Relaxed structures from a DFT study of the W vacancy at the 1/2⟨111⟩ edge dislocation in W (Im-3m)

They can include metastable forms and reference structures, such as a clean host or a free molecule. Learned potentials proposed many of the starting structures, and made any amorphous part.

The defect in the dipole's cell (W608), relaxed in PBEsol with the first 428 atoms held:
608
Lattice="39.8148 0 0 0.4843 31.2347 -2.5757 0 0 7.7272" pbc="T T T"
W 19.298 15.622 -1.289
W 0.711 15.689 -1.291
W 3.355 15.82 -1.294
W 16.659 15.759 -1.286
W 6.01 15.929 -1.294
W 14.012 15.882 -1.284
W 8.679 15.984 -1.291
W 11.351 15.967 -1.287
W 3.272 20.339 -1.292
W 16.762 20.297 -1.286
W 5.967 20.417 -1.292
W 11.377 20.444 -1.288
W 14.076 20.389 -1.286
W 8.672 20.455 -1.29
W 3.152 24.807 -1.289
W 16.925 24.777 -1.291
W 5.909 24.88 -1.291
W 8.663 24.918 -1.29
W 11.415 24.911 -1.289
W 14.168 24.861 -1.289
W 19.92 29.047 -1.291
W 40.011 29.091 -1.287
W 3.028 29.21 -1.289
W 17.08 29.177 -1.29
W 5.849 29.31 -1.29
W 14.257 29.289 -1.29
W 8.653 29.368 -1.291
W 11.45 29.361 -1.29
W 5.374 9.097 -0.057
W 7.901 9.272 -0.063
W 0.574 0.068 -0.001
W 17.627 0.074 -0.002
W 3.426 0.197 -0.001
W 14.772 0.211 -0.003
W 6.273 0.311 -0.003
W 11.928 0.324 0
W 9.102 0.365 -0.002
W 26.237 4.12 -0.001
W 29.012 4.095 0
W 31.789 4.123 0.001
W 23.455 4.192 0
W 34.573 4.195 0
W 20.657 4.295 0.002
W 37.372 4.295 -0.003
W 0.37 4.408 -0.006
W 17.84 4.415 0.005
W 3.21 4.536 -0.01
W 14.991 4.553 0.006
W 6.105 4.687 -0.01
W 12.079 4.715 -0.001
W 9.093 4.819 0
W 23.569 8.638 -0.002
W 26.292 8.576 -0.002
W 29.019 8.553 -0.001
W 31.748 8.574 0.001
W 34.474 8.634 0.002
W 20.855 8.729 0.001
W 37.193 8.722 -0.002
W 18.154 8.838 0.008
W 39.901 8.827 -0.008
W 2.76 8.949 -0.023
W 15.489 8.968 0.026
W 10.375 9.293 0.041
W 37.052 13.234 0.002
W 21.007 13.252 -0.003
W 18.364 13.384 -0.001
W 39.701 13.363 0
W 2.523 13.502 -0.004
W 15.731 13.528 0.002
W 5.157 13.643 -0.005
W 7.801 13.742 -0.004
W 13.098 13.666 0.002
W 10.452 13.753 0
W 18.472 17.949 0.001
W 2.43 18.047 -0.005
W 5.097 18.148 -0.005
W 15.82 18.071 0.002
W 7.779 18.21 -0.003
W 10.468 18.217 0
W 13.151 18.166 0.002
W 18.644 22.481 -0.005
W 2.308 22.552 -0.002
W 5.031 22.632 -0.004
W 15.933 22.578 -0.001
W 7.758 22.681 -0.003
W 10.486 22.687 -0.001
W 13.212 22.651 0
W 18.875 26.91 -0.005
W 2.158 26.983 0
W 16.072 27.02 -0.002
W 4.952 27.076 -0.002
W 7.733 27.134 -0.003
W 10.508 27.145 -0.002
W 13.285 27.104 -0.001
W 21.919 31.124 0
W 36.119 31.087 -0.002
W 38.972 31.217 -0.001
W 12.895 9.13 0.063
W 7.845 6.914 1.249
W 25.276 1.925 1.288
W 28.078 1.872 1.288
W 30.875 1.887 1.288
W 22.458 2.027 1.288
W 33.685 1.962 1.288
W 36.509 2.071 1.286
W 19.623 2.152 1.289
W 39.346 2.193 1.285
W 2.385 2.325 1.284
W 16.77 2.29 1.288
W 13.895 2.44 1.286
W 5.261 2.468 1.286
W 8.141 2.579 1.282
W 11.014 2.568 1.288
W 28.098 6.325 1.287
W 30.85 6.332 1.288
W 22.591 6.436 1.289
W 25.346 6.362 1.287
W 33.605 6.383 1.288
W 19.829 6.534 1.292
W 36.365 6.465 1.286
W 17.058 6.646 1.3
W 39.13 6.564 1.281
W 2.091 6.674 1.271
W 4.908 6.789 1.259
W 14.248 6.765 1.31
W 11.331 6.902 1.325
W 25.418 10.831 1.284
W 28.12 10.79 1.286
W 30.826 10.796 1.288
W 33.528 10.847 1.29
W 22.728 10.913 1.284
W 36.219 10.936 1.29
W 20.054 11.022 1.287
W 38.894 11.047 1.287
W 17.401 11.149 1.293
W 1.731 11.175 1.279
W 4.355 11.326 1.27
W 14.775 11.3 1.302
W 6.958 11.479 1.267
W 9.565 11.543 1.288
W 12.173 11.461 1.306
W 20.178 15.576 1.285
W 38.766 15.598 1.287
W 1.592 15.734 1.284
W 17.539 15.714 1.289
W 14.896 15.844 1.292
W 4.239 15.86 1.281
W 12.24 15.945 1.29
W 6.899 15.955 1.283
W 9.57 15.986 1.287
W 1.483 20.271 1.284
W 17.653 20.261 1.288
W 4.169 20.369 1.283
W 6.868 20.435 1.285
W 12.278 20.431 1.289
W 14.973 20.361 1.29
W 9.574 20.457 1.287
W 1.309 24.746 1.289
W 17.845 24.745 1.283
W 4.072 24.835 1.286
W 15.086 24.836 1.286
W 6.828 24.898 1.285
W 9.58 24.921 1.286
W 12.332 24.899 1.287
W 20.871 29.001 1.285
W 1.141 29.131 1.288
W 18.025 29.135 1.285
W 3.97 29.246 1.286
W 6.786 29.336 1.285
W 12.383 29.343 1.285
W 15.196 29.255 1.286
W 9.586 29.374 1.285
W 3.644 8.994 2.544
W 6.228 9.16 2.504
W 8.746 9.3 2.54
W 18.579 0.028 2.575
W 1.525 0.112 2.575
W 4.377 0.238 2.574
W 15.724 0.166 2.573
W 7.218 0.338 2.571
W 12.874 0.291 2.574
W 10.042 0.362 2.574
W 27.163 4.106 2.575
W 29.937 4.099 2.576
W 32.716 4.143 2.576
W 24.384 4.164 2.575
W 35.505 4.226 2.575
W 21.591 4.258 2.577
W 38.308 4.331 2.572
W 1.313 4.449 2.568
W 18.781 4.373 2.579
W 15.946 4.505 2.583
W 4.167 4.583 2.566
W 7.089 4.737 2.574
W 13.058 4.661 2.581
W 10.076 4.81 2.566
W 24.476 8.614 2.573
W 27.2 8.563 2.574
W 29.928 8.555 2.576
W 32.656 8.59 2.577
W 21.758 8.696 2.575
W 35.381 8.661 2.577
W 19.052 8.8 2.581
W 38.098 8.755 2.572
W 0.982 8.865 2.564
W 16.375 8.921 2.593
W 13.754 9.07 2.625
W 11.222 9.255 2.642
W 21.891 13.211 2.572
W 19.244 13.339 2.574
W 37.936 13.276 2.577
W 0.766 13.408 2.574
W 16.608 13.479 2.577
W 3.401 13.55 2.571
W 13.976 13.623 2.578
W 6.037 13.683 2.571
W 11.336 13.732 2.577
W 8.685 13.758 2.573
W 19.353 17.905 2.576
W 0.66 17.966 2.572
W 16.705 18.033 2.577
W 3.317 18.084 2.57
W 14.043 18.138 2.578
W 5.99 18.174 2.571
W 8.675 18.219 2.573
W 11.364 18.205 2.576
W 16.838 22.548 2.574
W 3.215 22.581 2.572
W 14.12 22.63 2.576
W 5.939 22.653 2.572
W 8.667 22.688 2.573
W 11.395 22.68 2.575
W 19.814 26.871 2.57
W 40.102 26.911 2.577
W 3.09 27.016 2.574
W 17.005 26.986 2.572
W 5.88 27.1 2.573
W 8.658 27.144 2.573
W 11.433 27.137 2.574
W 14.212 27.08 2.574
W 22.871 31.078 2.576
W 37.07 31.13 2.574
W 20.015 31.216 2.575
W 3.022 6.712 3.841
W 5.87 6.835 3.829
W 5.223 11.382 3.842
W 7.826 11.514 3.846
W 26.212 1.9 3.864
W 29.01 1.869 3.864
W 31.81 1.906 3.864
W 23.399 1.989 3.863
W 34.625 1.996 3.863
W 20.57 2.109 3.864
W 37.454 2.111 3.861
W 0.48 2.236 3.86
W 17.724 2.243 3.864
W 3.342 2.372 3.86
W 14.856 2.39 3.862
W 6.223 2.512 3.862
W 11.973 2.532 3.86
W 9.099 2.584 3.859
W 26.263 6.345 3.862
W 29.015 6.322 3.863
W 31.768 6.345 3.864
W 23.51 6.408 3.863
W 34.524 6.407 3.863
W 20.75 6.499 3.866
W 37.286 6.497 3.86
W 0.238 6.599 3.854
W 17.984 6.607 3.872
W 15.193 6.724 3.884
W 8.96 6.919 3.85
W 12.319 6.864 3.899
W 26.318 10.813 3.861
W 29.022 10.786 3.862
W 31.728 10.808 3.864
W 23.624 10.882 3.859
W 34.427 10.874 3.866
W 20.943 10.983 3.861
W 37.113 10.971 3.865
W 18.283 11.105 3.866
W 39.78 11.088 3.86
W 2.609 11.222 3.852
W 15.648 11.246 3.874
W 13.041 11.413 3.883
W 10.437 11.53 3.874
W 39.646 15.643 3.862
W 18.419 15.668 3.863
W 2.473 15.778 3.858
W 15.778 15.802 3.867
W 5.124 15.897 3.857
W 13.127 15.916 3.867
W 7.788 15.974 3.86
W 10.46 15.981 3.864
W 18.542 20.222 3.863
W 2.377 20.306 3.859
W 15.868 20.331 3.865
W 5.068 20.395 3.859
W 7.77 20.447 3.861
W 13.178 20.412 3.865
W 10.476 20.453 3.863
W 18.767 24.71 3.857
W 2.231 24.778 3.863
W 16.005 24.808 3.861
W 4.99 24.859 3.861
W 7.746 24.911 3.861
W 10.498 24.919 3.862
W 13.25 24.882 3.862
W 39.063 29.049 3.864
W 18.971 29.092 3.86
W 2.086 29.171 3.863
W 16.137 29.217 3.861
W 4.91 29.28 3.861
W 13.319 29.319 3.861
W 7.72 29.356 3.861
W 10.518 29.371 3.861
W 16.676 0.12 5.149
W 5.325 0.277 5.149
W 13.822 0.253 5.149
W 8.161 0.356 5.148
W 36.438 4.259 5.149
W 39.246 4.369 5.146
W 2.259 4.491 5.142
W 5.133 4.634 5.141
W 11.078 4.768 5.137
W 25.384 8.593 5.149
W 39.001 8.79 5.146
W 1.873 8.905 5.135
W 4.513 9.043 5.108
W 7.064 9.223 5.073
W 22.777 13.173 5.147
W 20.125 13.295 5.148
W 1.645 13.455 5.149
W 4.278 13.598 5.146
W 6.918 13.717 5.147
W 1.544 18.008 5.147
W 4.206 18.118 5.146
W 6.884 18.195 5.147
W 17.742 22.515 5.148
W 4.122 22.608 5.147
W 6.848 22.669 5.148
W 17.939 26.949 5.147
W 6.806 27.119 5.148
W 9.583 27.148 5.149
W 15.141 27.052 5.149
W 39.438 0.025 5.15
W 2.475 0.155 5.151
W 10.984 0.347 5.151
W 25.311 4.14 5.151
W 28.088 4.098 5.151
W 30.863 4.108 5.152
W 22.524 4.224 5.152
W 33.644 4.167 5.151
W 19.72 4.334 5.154
W 16.896 4.459 5.158
W 14.028 4.606 5.156
W 8.095 4.783 5.159
W 28.11 8.556 5.15
W 30.838 8.562 5.152
W 33.565 8.611 5.153
W 22.663 8.666 5.15
W 36.287 8.69 5.151
W 19.952 8.763 5.154
W 17.263 8.878 5.163
W 14.616 9.017 5.187
W 12.057 9.2 5.225
W 9.556 9.3 5.156
W 38.819 13.319 5.152
W 17.486 13.431 5.151
W 14.854 13.577 5.154
W 12.218 13.703 5.154
W 9.568 13.762 5.15
W 17.589 17.992 5.153
W 14.932 18.106 5.154
W 9.572 18.221 5.15
W 12.259 18.189 5.153
W 1.403 22.52 5.151
W 15.027 22.606 5.151
W 9.577 22.69 5.15
W 12.304 22.668 5.151
W 1.223 26.947 5.152
W 4.022 27.047 5.15
W 12.358 27.123 5.15
W 20.968 31.17 5.151
W 38.021 31.173 5.15
W 27.145 1.883 6.44
W 29.943 1.875 6.44
W 32.746 1.932 6.439
W 24.338 1.955 6.439
W 35.567 2.032 6.438
W 21.515 2.067 6.44
W 18.675 2.197 6.44
W 38.399 2.151 6.436
W 1.431 2.28 6.436
W 15.814 2.339 6.439
W 4.301 2.42 6.437
W 12.933 2.49 6.436
W 7.182 2.55 6.436
W 10.057 2.582 6.439
W 27.181 6.332 6.438
W 29.933 6.325 6.439
W 24.428 6.383 6.439
W 32.686 6.362 6.44
W 35.444 6.435 6.438
W 21.671 6.467 6.441
W 38.208 6.53 6.435
W 1.163 6.636 6.426
W 18.907 6.569 6.446
W 3.961 6.749 6.413
W 6.849 6.882 6.393
W 27.219 10.799 6.437
W 29.924 10.788 6.439
W 32.629 10.825 6.441
W 21.835 10.947 6.436
W 24.52 10.855 6.435
W 35.324 10.903 6.442
W 38.005 11.008 6.439
W 0.849 11.131 6.433
W 19.167 11.063 6.44
W 16.523 11.196 6.447
W 3.483 11.273 6.424
W 6.089 11.435 6.417
W 8.694 11.537 6.429
W 16.128 6.685 6.456
W 13.293 6.811 6.466
W 10.273 6.922 6.451
W 13.906 11.357 6.457
W 11.304 11.501 6.455
W 29.914 19.69 -1.286
W 27.316 19.752 -1.296
W 32.511 19.792 -1.28
W 24.721 19.907 -1.302
W 35.107 19.966 -1.279
W 22.096 20.06 -1.295
W 37.739 20.116 -1.286
W 0.587 20.236 -1.291
W 19.44 20.185 -1.289
W 28.286 24.32 -1.3
W 31.678 24.337 -1.272
W 25.311 24.434 -1.308
W 34.595 24.48 -1.272
W 22.479 24.556 -1.303
W 37.412 24.602 -1.28
W 0.381 24.712 -1.286
W 19.694 24.671 -1.296
W 28.533 28.653 -1.29
W 31.394 28.671 -1.282
W 25.659 28.758 -1.285
W 34.273 28.804 -1.289
W 22.779 28.905 -1.289
W 37.152 28.955 -1.288
W 29.023 13.024 -0.002
W 31.712 13.048 0.001
W 23.665 13.143 -0.004
W 26.337 13.06 -0.004
W 34.39 13.124 0.003
W 29.03 17.481 -0.002
W 31.676 17.53 0.01
W 26.39 17.552 -0.004
W 34.314 17.647 0.004
W 23.759 17.687 -0.001
W 21.121 17.823 0.001
W 36.948 17.791 0.001
W 39.59 17.926 -0.003
W 29.118 21.944 0.009
W 31.554 21.985 0.047
W 26.614 22.058 -0.047
W 24.035 22.239 -0.019
W 34.066 22.191 0.033
W 36.703 22.337 0.015
W 21.361 22.369 -0.009
W 39.398 22.453 0.003
W 30.466 26.418 0.005
W 27.503 26.477 0.013
W 24.568 26.641 -0.005
W 33.422 26.58 0.004
W 36.313 26.74 0.005
W 21.702 26.782 -0.006
W 39.155 26.869 0.002
W 27.61 30.897 0
W 30.433 30.879 0.001
W 24.77 30.993 0
W 33.263 30.955 0.001
W 25.472 15.338 1.284
W 28.136 15.265 1.285
W 30.806 15.27 1.289
W 33.471 15.346 1.289
W 22.822 15.452 1.285
W 36.123 15.467 1.289
W 28.197 19.718 1.287
W 30.764 19.753 1.306
W 25.607 19.866 1.282
W 33.354 19.869 1.308
W 22.984 20.02 1.281
W 35.968 20.027 1.296
W 20.33 20.145 1.286
W 38.621 20.159 1.29
W 29.44 24.216 1.33
W 26.287 24.387 1.259
W 32.652 24.366 1.327
W 23.419 24.514 1.273
W 35.533 24.521 1.306
W 20.621 24.633 1.28
W 38.341 24.64 1.295
W 29.488 28.647 1.288
W 26.617 28.718 1.289
W 32.353 28.709 1.29
W 23.736 28.857 1.288
W 35.236 28.857 1.287
W 38.107 29.001 1.289
W 27.742 22.071 2.498
W 25.004 22.206 2.541
W 27.231 13.042 2.573
W 29.919 13.025 2.575
W 24.554 13.111 2.572
W 32.606 13.069 2.577
W 35.279 13.159 2.578
W 27.27 17.518 2.575
W 29.916 17.485 2.576
W 24.636 17.642 2.573
W 32.56 17.552 2.575
W 35.192 17.695 2.576
W 22 17.779 2.574
W 37.827 17.838 2.574
W 32.109 22.11 2.649
W 22.279 22.329 2.56
W 34.849 22.254 2.597
W 19.562 22.444 2.569
W 37.58 22.379 2.584
W 0.487 22.488 2.577
W 28.491 26.435 2.582
W 31.45 26.464 2.578
W 25.535 26.589 2.573
W 34.389 26.637 2.577
W 22.652 26.738 2.569
W 37.265 26.786 2.579
W 28.552 30.88 2.575
W 31.373 30.896 2.578
W 25.72 30.954 2.576
W 34.212 30.994 2.576
W 29.059 19.739 3.846
W 26.471 19.821 3.84
W 23.862 19.97 3.849
W 27.266 24.333 3.82
W 24.365 24.477 3.839
W 21.549 24.595 3.85
W 26.361 15.31 3.861
W 29.028 15.26 3.862
W 31.698 15.284 3.865
W 23.705 15.412 3.86
W 34.358 15.382 3.866
W 21.062 15.537 3.862
W 37.004 15.51 3.864
W 31.628 19.752 3.862
W 34.22 19.92 3.867
W 21.217 20.105 3.857
W 36.85 20.075 3.865
W 39.509 20.199 3.862
W 30.576 24.228 3.85
W 33.63 24.431 3.884
W 36.475 24.56 3.872
W 39.269 24.676 3.867
W 27.577 28.677 3.863
W 30.442 28.654 3.869
W 24.697 28.807 3.865
W 33.314 28.758 3.864
W 36.196 28.907 3.862
W 21.823 28.953 3.862
W 28.127 13.03 5.149
W 25.444 13.082 5.147
W 28.155 17.507 5.141
W 25.514 17.599 5.146
W 22.88 17.733 5.147
W 38.707 17.883 5.148
W 28.255 21.951 5.114
W 25.76 22.134 5.102
W 23.146 22.284 5.127
W 20.461 22.407 5.143
W 32.433 26.514 5.146
W 23.605 26.691 5.145
W 20.757 26.825 5.145
W 30.816 13.033 5.152
W 33.499 13.094 5.154
W 36.166 13.196 5.154
W 30.801 17.494 5.152
W 33.437 17.595 5.153
W 36.069 17.743 5.15
W 20.24 17.867 5.151
W 30.685 21.947 5.175
W 33.197 22.122 5.181
W 35.806 22.292 5.161
W 38.495 22.417 5.155
W 29.471 26.412 5.153
W 26.507 26.535 5.15
W 35.355 26.691 5.155
W 38.212 26.829 5.153
W 26.666 30.921 5.151
W 29.492 30.874 5.152
W 32.317 30.923 5.154
W 23.821 31.035 5.153
W 35.162 31.037 5.152
W 27.246 15.283 6.435
W 29.918 15.259 6.439
W 32.587 15.312 6.442
W 24.587 15.373 6.434
W 35.242 15.423 6.442
W 21.941 15.494 6.437
W 37.885 15.555 6.439
